Relaxed structures from a DFT study of aniline adsorbed on chlorinated monoclinic HfO2(-111), with 2.3 terminal Cl and 6.9 bridging Cl per nm²

They can include metastable forms and reference structures, such as a clean host or a free molecule. Learned potentials proposed many of the starting structures, and made any amorphous part.

A slab (C6Cl24H7Hf36NO60), relaxed in r2SCAN+rVV10 with the first 42 atoms held:
134
Lattice="11.8704 0 0 -4.9449 11.0328 0 0 0 32" pbc="T T F"
Cl 4.511 2.11 5
Cl -1.092 5.788 5.001
Cl 5.171 9.465 5
Cl -0.351 2.509 5.469
Cl 5.913 6.187 5.468
Cl 0.31 9.863 5.469
Cl 7.944 3.608 5.684
Cl 2.34 7.286 5.684
Cl -3.265 10.963 5.684
Cl 7.888 0.628 5.99
Cl 2.283 4.305 5.99
Cl -3.322 7.982 5.99
O 10.39 0.469 7.192
Hf 9.594 2.335 7.177
O 4.785 4.146 7.191
Hf 3.989 6.012 7.177
O -0.821 7.824 7.192
Hf -1.616 9.69 7.177
Hf 3.752 2.41 7.281
Hf -1.853 6.087 7.281
Hf 4.412 9.765 7.281
O 4.139 0.48 7.472
O -1.466 4.158 7.473
O 4.799 7.835 7.473
Hf 6.124 0.074 7.667
Hf 0.519 3.752 7.667
Hf 6.784 7.429 7.666
O 1.78 2.051 7.759
O 8.045 5.729 7.76
O 2.44 9.406 7.759
Hf 0.452 0.42 7.875
Hf 6.717 4.098 7.874
Hf 1.112 7.775 7.874
O 5.896 2.092 8.122
O 0.29 5.77 8.122
O 6.556 9.447 8.122
O -0.585 2.196 8.509
O 5.681 5.873 8.509
O 0.076 9.551 8.509
O 8.383 2.891 8.671
O 2.777 6.569 8.671
O -2.828 10.246 8.671
O 3.761 2.921 9.39
O -1.844 6.599 9.388
O 4.42 10.278 9.381
O 6.621 0.192 9.749
O 1.023 3.866 9.747
O 7.281 7.543 9.745
O 0.229 0.291 9.985
O 6.493 3.968 9.984
O 0.887 7.643 9.988
Hf 5.441 2.031 10.279
Hf -0.165 5.711 10.285
Hf 6.098 9.386 10.277
O 4.192 0.409 10.447
O -1.41 4.087 10.443
O 4.847 7.762 10.447
Hf -0.272 2.314 10.626
Hf 5.989 5.992 10.622
Hf 0.38 9.677 10.638
Hf 8.531 3.485 10.659
Hf 2.92 7.153 10.666
Hf -2.681 10.836 10.671
O 9.674 1.694 10.831
O 4.065 5.364 10.831
O -1.539 9.045 10.84
Hf 8.431 0.062 10.971
Hf 2.82 3.734 10.981
Hf -2.782 7.415 10.976
O 1.756 1.818 11.299
O 8.019 5.502 11.289
O 2.406 9.178 11.289
O 7.244 1.918 11.5
O 1.632 5.578 11.519
O -3.972 9.265 11.5
O 4.494 2.828 11.889
O -1.109 6.515 11.887
O 5.15 10.187 11.873
O -0.117 2.913 12.643
O 6.141 6.585 12.641
O 8.861 3.606 12.742
O 3.236 7.255 12.749
O 0.507 10.256 12.674
O -2.354 10.943 12.759
O 7.981 0.007 13.127
O -3.227 7.362 13.138
O 2.379 3.666 13.15
Hf 1.55 1.667 13.418
Hf 7.814 5.364 13.408
Hf 2.197 9.038 13.402
O 0.19 0.065 13.473
Hf 7.745 2.032 13.542
O 6.478 3.75 13.481
O 0.866 7.406 13.509
Hf -3.487 9.385 13.549
Hf 2.127 5.693 13.569
O 9.722 1.629 13.802
O 4.111 5.286 13.818
O -1.505 8.982 13.868
Hf 4.509 3.354 13.971
Hf -1.106 7.052 13.995
Hf 5.149 10.725 13.979
Hf -1.354 3.453 14.134
O -2.151 5.319 14.146
Hf 4.901 7.12 14.132
O 4.107 8.983 14.111
O 3.457 1.62 14.173
Hf -0.691 10.791 14.234
Cl 6.029 1.476 15.204
Cl 6.624 8.794 15.226
Cl 0.387 5.139 15.264
Cl 0.3 2.173 15.607
Cl 6.581 5.834 15.604
Cl 1.059 9.52 15.594
Cl 8.595 3.249 15.811
Cl 3.001 6.912 15.825
Cl -2.792 10.603 15.752
Cl 3.824 3.66 16.312
Cl -1.74 7.358 16.333
Cl 4.475 11.015 16.284
N 4.402 0.429 17.506
H 3.938 1.329 17.461
H -1.189 10.731 17.77
H 5.938 2.536 18.043
C 5.579 0.428 18.268
C 6.318 1.601 18.441
H 0.543 9.35 18.669
C 1.116 10.262 18.801
C 7.523 1.566 19.128
H 8.089 2.482 19.252
C 2.32 10.24 19.487
C 8.006 0.373 19.652
H 2.684 9.304 19.894
H 8.949 0.351 20.182

A slab (C6Cl24H7Hf36NO60), relaxed in r2SCAN+rVV10 with the first 42 atoms held:
134
Lattice="11.8704 0 0 -4.9449 11.0328 0 0 0 32" pbc="T T F"
Cl 4.511 2.11 5
Cl -1.092 5.788 5.001
Cl 5.171 9.465 5
Cl -0.351 2.509 5.469
Cl 5.913 6.187 5.468
Cl 0.31 9.863 5.469
Cl 7.944 3.608 5.684
Cl 2.34 7.286 5.684
Cl -3.265 10.963 5.684
Cl 7.888 0.628 5.99
Cl 2.283 4.305 5.99
Cl -3.322 7.982 5.99
O 10.39 0.469 7.192
Hf 9.594 2.335 7.177
O 4.785 4.146 7.191
Hf 3.989 6.012 7.177
O -0.821 7.824 7.192
Hf -1.616 9.69 7.177
Hf 3.752 2.41 7.281
Hf -1.853 6.087 7.281
Hf 4.412 9.765 7.281
O 4.139 0.48 7.472
O -1.466 4.158 7.473
O 4.799 7.835 7.473
Hf 6.124 0.074 7.667
Hf 0.519 3.752 7.667
Hf 6.784 7.429 7.666
O 1.78 2.051 7.759
O 8.045 5.729 7.76
O 2.44 9.406 7.759
Hf 0.452 0.42 7.875
Hf 6.717 4.098 7.874
Hf 1.112 7.775 7.874
O 5.896 2.092 8.122
O 0.29 5.77 8.122
O 6.556 9.447 8.122
O -0.585 2.196 8.509
O 5.681 5.873 8.509
O 0.076 9.551 8.509
O 8.383 2.891 8.671
O 2.777 6.569 8.671
O -2.828 10.246 8.671
O 3.76 2.921 9.386
O -1.845 6.599 9.39
O 4.42 10.276 9.388
O 6.623 0.189 9.747
O 1.019 3.869 9.746
O 7.284 7.545 9.748
O 0.229 0.288 9.986
O 6.495 3.967 9.985
O 0.889 7.644 9.985
Hf 5.439 2.032 10.282
Hf -0.167 5.709 10.282
Hf 6.098 9.387 10.284
O -1.413 4.088 10.448
O 4.191 0.408 10.451
O 4.852 7.764 10.45
Hf -0.273 2.316 10.624
Hf 5.993 5.992 10.623
Hf 0.386 9.67 10.623
Hf 8.528 3.478 10.668
Hf 2.923 7.155 10.666
Hf -2.683 10.832 10.668
O 9.672 1.691 10.828
O 4.067 5.369 10.831
O -1.539 9.045 10.831
Hf 8.43 0.063 10.98
Hf 2.824 3.737 10.979
Hf -2.783 7.416 10.982
O 1.754 1.819 11.293
O 8.021 5.498 11.297
O 2.414 9.175 11.295
O 7.239 1.909 11.513
O 1.633 5.587 11.514
O -3.972 9.261 11.518
O 4.496 2.841 11.88
O -1.108 6.519 11.886
O 5.156 10.197 11.884
O -0.127 2.907 12.64
O 6.144 6.584 12.643
O 0.534 10.257 12.644
O 8.849 3.588 12.75
O 3.241 7.265 12.751
O -2.365 10.937 12.752
O 7.976 0.002 13.143
O 2.373 3.68 13.141
O -3.233 7.353 13.149
Hf 1.543 1.68 13.414
Hf 7.816 5.351 13.415
Hf 2.208 9.036 13.41
O 0.207 0.054 13.504
O 6.469 3.738 13.498
O 0.869 7.417 13.503
Hf 7.733 2.025 13.568
Hf 2.126 5.7 13.565
Hf -3.48 9.377 13.572
O 9.717 1.623 13.812
O 4.109 5.302 13.815
O -1.497 8.973 13.823
Hf 4.499 3.369 13.986
Hf -1.101 7.042 13.983
Hf 5.16 10.726 13.992
O 3.46 1.63 14.114
O -2.14 5.305 14.128
Hf 4.914 7.122 14.134
O 4.123 8.984 14.116
Hf -0.697 10.799 14.139
Hf -1.346 3.44 14.151
Cl 5.981 1.46 15.256
Cl 0.388 5.147 15.254
Cl 6.645 8.826 15.27
Cl 0.329 2.173 15.591
Cl 6.579 5.849 15.607
Cl 0.973 9.519 15.609
Cl 8.555 3.26 15.786
Cl 2.987 6.938 15.82
Cl -2.62 10.617 15.817
Cl 3.804 3.665 16.289
Cl -1.806 7.339 16.306
Cl 4.431 11.022 16.285
H -0.022 6.427 18.013
H -1.769 4.771 18.21
H 1.605 6.065 18.304
C -0.989 4.048 18.429
H 9.541 2.381 18.488
N 0.643 5.834 18.487
C 10.57 2.705 18.597
C 0.333 4.491 18.576
C -0.312 1.774 18.893
C 1.327 3.548 18.871
H 11.308 0.728 19.012
C 1.003 2.21 19.025
H 2.354 3.877 18.982
H 1.79 1.5 19.251

A slab (C6Cl24H7Hf36NO60), relaxed in r2SCAN+rVV10 with the first 42 atoms held:
134
Lattice="11.8704 0 0 -4.9449 11.0328 0 0 0 32" pbc="T T F"
Cl 4.511 2.11 5
Cl -1.092 5.788 5.001
Cl 5.171 9.465 5
Cl -0.351 2.509 5.469
Cl 5.913 6.187 5.468
Cl 0.31 9.863 5.469
Cl 7.944 3.608 5.684
Cl 2.34 7.286 5.684
Cl -3.265 10.963 5.684
Cl 7.888 0.628 5.99
Cl 2.283 4.305 5.99
Cl -3.322 7.982 5.99
O 10.39 0.469 7.192
Hf 9.594 2.335 7.177
O 4.785 4.146 7.191
Hf 3.989 6.012 7.177
O -0.821 7.824 7.192
Hf -1.616 9.69 7.177
Hf 3.752 2.41 7.281
Hf -1.853 6.087 7.281
Hf 4.412 9.765 7.281
O 4.139 0.48 7.472
O -1.466 4.158 7.473
O 4.799 7.835 7.473
Hf 6.124 0.074 7.667
Hf 0.519 3.752 7.667
Hf 6.784 7.429 7.666
O 1.78 2.051 7.759
O 8.045 5.729 7.76
O 2.44 9.406 7.759
Hf 0.452 0.42 7.875
Hf 6.717 4.098 7.874
Hf 1.112 7.775 7.874
O 5.896 2.092 8.122
O 0.29 5.77 8.122
O 6.556 9.447 8.122
O -0.585 2.196 8.509
O 5.681 5.873 8.509
O 0.076 9.551 8.509
O 8.383 2.891 8.671
O 2.777 6.569 8.671
O -2.828 10.246 8.671
O 3.76 2.921 9.388
O -1.846 6.599 9.387
O 4.42 10.277 9.39
O 6.624 0.19 9.748
O 1.018 3.867 9.747
O 7.284 7.546 9.747
O 0.229 0.289 9.986
O 6.494 3.965 9.986
O 0.889 7.645 9.985
Hf 5.438 2.032 10.284
Hf -0.167 5.71 10.282
Hf 6.098 9.386 10.283
O 4.851 7.765 10.448
O 4.191 0.409 10.451
O -1.415 4.086 10.452
Hf -0.274 2.315 10.623
Hf 5.992 5.993 10.623
Hf 0.386 9.67 10.623
Hf 8.527 3.477 10.668
Hf 2.923 7.155 10.667
Hf -2.683 10.832 10.666
O 9.671 1.69 10.832
O 4.066 5.369 10.828
O -1.539 9.046 10.829
Hf 8.427 0.061 10.982
Hf 2.823 3.74 10.98
Hf -2.782 7.416 10.98
O 1.754 1.821 11.295
O 8.019 5.496 11.294
O 2.415 9.175 11.296
O 7.237 1.907 11.518
O 1.633 5.587 11.513
O -3.973 9.264 11.515
O 4.496 2.843 11.884
O -1.109 6.519 11.881
O 5.156 10.195 11.887
O -0.125 2.904 12.644
O 6.137 6.583 12.64
O 0.537 10.259 12.643
O 3.242 7.264 12.749
O -2.366 10.943 12.75
O 8.844 3.582 12.753
O 2.371 3.68 13.143
O -3.235 7.357 13.142
O 3.031 11.032 13.147
Hf 1.547 1.679 13.41
Hf 7.808 5.358 13.414
Hf 2.207 9.029 13.413
O 0.207 0.064 13.501
O 6.472 3.732 13.507
O 0.864 7.414 13.501
Hf 7.73 2.021 13.572
Hf 2.127 5.702 13.568
Hf -3.482 9.378 13.569
O 9.714 1.618 13.822
O 4.112 5.301 13.817
O -1.497 8.977 13.81
Hf 4.499 3.37 13.991
Hf -1.107 7.047 13.986
Hf 5.162 10.718 13.985
O 3.462 1.63 14.116
Hf -1.358 3.443 14.137
O -2.145 5.307 14.114
Hf 4.918 7.121 14.148
O 4.119 8.983 14.126
Hf -0.696 10.799 14.135
Cl 6.643 8.831 15.249
Cl 5.983 1.47 15.269
Cl 0.377 5.135 15.257
Cl 0.308 2.159 15.61
Cl 6.593 5.854 15.594
Cl 0.97 9.525 15.607
Cl 8.59 3.265 15.819
Cl 2.952 6.937 15.791
Cl -2.619 10.609 15.813
Cl 3.774 3.663 16.29
Cl -1.802 7.34 16.291
Cl 4.422 11.018 16.297
H 4.484 8.432 18.156
N 6.915 9.481 18.32
H 6.157 10.145 18.326
C 5.26 7.715 18.411
H 3.918 6.049 18.49
C 4.945 6.376 18.606
C 6.58 8.159 18.564
H -4.115 9.818 18.759
C 5.93 5.454 18.939
C 7.57 7.227 18.899
H -3.273 7.556 19.003
H 5.677 4.41 19.076
C 7.243 5.893 19.082
H 8.026 5.187 19.337

A slab (C6Cl24H7Hf36NO60), relaxed in r2SCAN+rVV10 with the first 42 atoms held:
134
Lattice="11.8704 0 0 -4.9449 11.0328 0 0 0 32" pbc="T T F"
Cl 4.511 2.11 5
Cl -1.092 5.788 5.001
Cl 5.171 9.465 5
Cl -0.351 2.509 5.469
Cl 5.913 6.187 5.468
Cl 0.31 9.863 5.469
Cl 7.944 3.608 5.684
Cl 2.34 7.286 5.684
Cl -3.265 10.963 5.684
Cl 7.888 0.628 5.99
Cl 2.283 4.305 5.99
Cl -3.322 7.982 5.99
O 10.39 0.469 7.192
Hf 9.594 2.335 7.177
O 4.785 4.146 7.191
Hf 3.989 6.012 7.177
O -0.821 7.824 7.192
Hf -1.616 9.69 7.177
Hf 3.752 2.41 7.281
Hf -1.853 6.087 7.281
Hf 4.412 9.765 7.281
O 4.139 0.48 7.472
O -1.466 4.158 7.473
O 4.799 7.835 7.473
Hf 6.124 0.074 7.667
Hf 0.519 3.752 7.667
Hf 6.784 7.429 7.666
O 1.78 2.051 7.759
O 8.045 5.729 7.76
O 2.44 9.406 7.759
Hf 0.452 0.42 7.875
Hf 6.717 4.098 7.874
Hf 1.112 7.775 7.874
O 5.896 2.092 8.122
O 0.29 5.77 8.122
O 6.556 9.447 8.122
O -0.585 2.196 8.509
O 5.681 5.873 8.509
O 0.076 9.551 8.509
O 8.383 2.891 8.671
O 2.777 6.569 8.671
O -2.828 10.246 8.671
O 3.76 2.921 9.388
O -1.845 6.599 9.387
O 4.42 10.277 9.389
O 6.624 0.19 9.748
O 1.018 3.867 9.747
O 7.284 7.546 9.747
O 0.229 0.289 9.986
O 6.494 3.965 9.986
O 0.89 7.645 9.985
Hf 5.438 2.033 10.284
Hf -0.166 5.71 10.283
Hf 6.099 9.386 10.282
O 4.852 7.765 10.448
O 4.192 0.409 10.45
O -1.414 4.086 10.451
Hf -0.274 2.315 10.623
Hf 5.992 5.993 10.624
Hf 0.388 9.669 10.623
Hf 8.527 3.477 10.668
Hf 2.923 7.156 10.668
Hf -2.682 10.833 10.666
O 9.672 1.69 10.831
O 4.067 5.369 10.829
O -1.538 9.047 10.831
Hf 8.427 0.061 10.982
Hf 2.824 3.74 10.981
Hf -2.781 7.415 10.979
O 1.754 1.82 11.295
O 8.019 5.497 11.294
O 2.415 9.175 11.297
O 7.238 1.906 11.518
O 1.634 5.587 11.513
O -3.972 9.265 11.514
O 4.496 2.842 11.884
O -1.109 6.519 11.881
O 5.158 10.197 11.886
O -0.126 2.903 12.644
O 6.138 6.584 12.641
O 0.539 10.261 12.643
O 3.243 7.265 12.75
O 8.844 3.582 12.753
O -2.364 10.943 12.751
O 2.371 3.68 13.144
O -3.233 7.357 13.142
O 3.033 11.031 13.148
Hf 1.548 1.681 13.41
Hf 7.808 5.358 13.415
Hf 2.211 9.028 13.415
O 0.209 0.062 13.503
O 6.472 3.732 13.505
O 0.864 7.415 13.499
Hf 7.73 2.022 13.572
Hf 2.127 5.703 13.569
Hf -3.479 9.378 13.565
O 9.714 1.618 13.822
O 4.112 5.301 13.813
O -1.496 8.98 13.815
Hf 4.499 3.37 13.993
Hf -1.107 7.047 13.987
Hf 5.164 10.72 13.982
O 3.463 1.629 14.117
Hf -1.358 3.444 14.138
O -2.145 5.308 14.114
O 4.126 8.982 14.126
Hf -0.691 10.8 14.134
Hf 4.919 7.117 14.152
Cl 5.985 1.47 15.27
Cl 0.376 5.137 15.257
Cl 6.652 8.828 15.256
Cl 0.313 2.163 15.609
Cl 6.595 5.852 15.593
Cl 0.973 9.526 15.607
Cl 8.589 3.263 15.816
Cl 2.951 6.937 15.788
Cl -2.617 10.616 15.82
Cl 3.777 3.667 16.288
Cl -1.8 7.341 16.29
Cl 4.445 11.018 16.301
H 6.211 10.134 18.015
H 4.478 8.463 18.222
H -4.03 9.789 18.312
C 5.265 7.747 18.44
H 3.941 6.068 18.506
N 6.88 9.549 18.492
C 4.967 6.402 18.611
C 6.584 8.203 18.585
C 5.965 5.481 18.908
C 7.587 7.27 18.879
H 5.724 4.433 19.031
C 7.276 5.929 19.037
H -3.259 7.609 18.987
H 8.07 5.226 19.262
